Relaxed structures: P-3m1 SnS2(0001) on C2/m Zn2V2O7(021)

7 cells of SnS2(0001) on 2 of Zn2V2O7(021), with [1-100] along [100]; the film is strained by +4.2% and −2.4% in the plane and −0.5% along its normal. The learned potential PET-MAD placed the film on the substrate, for up to three pairs of terminations. DFT then relaxed up to 6 Å on each side of the interface, with the rest of the substrate held and the rest of the film rigid, and the same atoms of each slab alone.

The strained slab of P-3m1 SnS2(0001) alone (56 S and 28 Sn atoms), relaxed in r2SCAN+rVV10:
84
Lattice="6.4481 0 0 2.4052 12.8288 0 0 0 33.6" pbc="T T F"
S 1.599 0.363 6.508
S 4.706 2.195 6.508
S 1.364 4.029 6.508
S 4.473 5.861 6.508
S 7.579 7.694 6.508
S 4.239 9.525 6.507
S 7.346 11.359 6.509
Sn 5.903 0.362 7.96
Sn 2.561 2.195 7.961
Sn 5.668 4.027 7.961
Sn 2.328 5.86 7.961
Sn 5.435 7.693 7.961
Sn 2.094 9.525 7.96
Sn 5.201 11.358 7.96
S 3.756 0.361 9.414
S 0.414 2.194 9.414
S 3.521 4.027 9.415
S 6.629 5.859 9.414
S 3.289 7.692 9.415
S 6.396 9.526 9.413
S 3.054 11.357 9.413
S 1.626 0.415 12.396
S 4.733 2.247 12.396
S 1.392 4.08 12.396
S 4.499 5.913 12.396
S 7.606 7.745 12.396
S 4.265 9.578 12.396
S 7.372 11.411 12.396
Sn 5.928 0.411 13.851
Sn 2.587 2.244 13.851
Sn 5.694 4.077 13.851
Sn 2.353 5.909 13.851
Sn 5.46 7.742 13.851
Sn 2.119 9.575 13.851
Sn 5.226 11.407 13.851
S 3.782 0.407 15.305
S 0.441 2.24 15.305
S 3.548 4.073 15.305
S 6.655 5.905 15.305
S 3.314 7.738 15.305
S 6.421 9.571 15.305
S 3.08 11.403 15.305
S 1.626 0.415 18.294
S 4.733 2.247 18.294
S 1.392 4.08 18.294
S 4.499 5.913 18.294
S 7.606 7.745 18.294
S 4.265 9.578 18.294
S 7.372 11.411 18.294
Sn 5.928 0.411 19.75
Sn 2.587 2.244 19.75
Sn 5.694 4.077 19.75
Sn 2.353 5.909 19.75
Sn 5.46 7.742 19.75
Sn 2.119 9.575 19.75
Sn 5.226 11.407 19.75
S 3.782 0.407 21.204
S 0.441 2.24 21.204
S 3.548 4.073 21.204
S 6.655 5.905 21.204
S 3.314 7.738 21.204
S 6.421 9.571 21.204
S 3.08 11.403 21.204
S 1.656 0.465 24.186
S 4.763 2.297 24.186
S 1.422 4.13 24.186
S 4.529 5.963 24.186
S 7.637 7.796 24.186
S 4.296 9.628 24.186
S 7.403 11.461 24.186
Sn 5.96 0.465 25.639
Sn 2.619 2.298 25.639
Sn 5.726 4.13 25.639
Sn 2.385 5.963 25.639
Sn 5.492 7.796 25.639
Sn 2.151 9.628 25.639
Sn 5.258 11.461 25.639
S 3.812 0.464 27.093
S 0.471 2.297 27.093
S 3.578 4.129 27.093
S 6.685 5.962 27.093
S 3.345 7.795 27.093
S 6.452 9.628 27.093
S 3.11 11.46 27.093
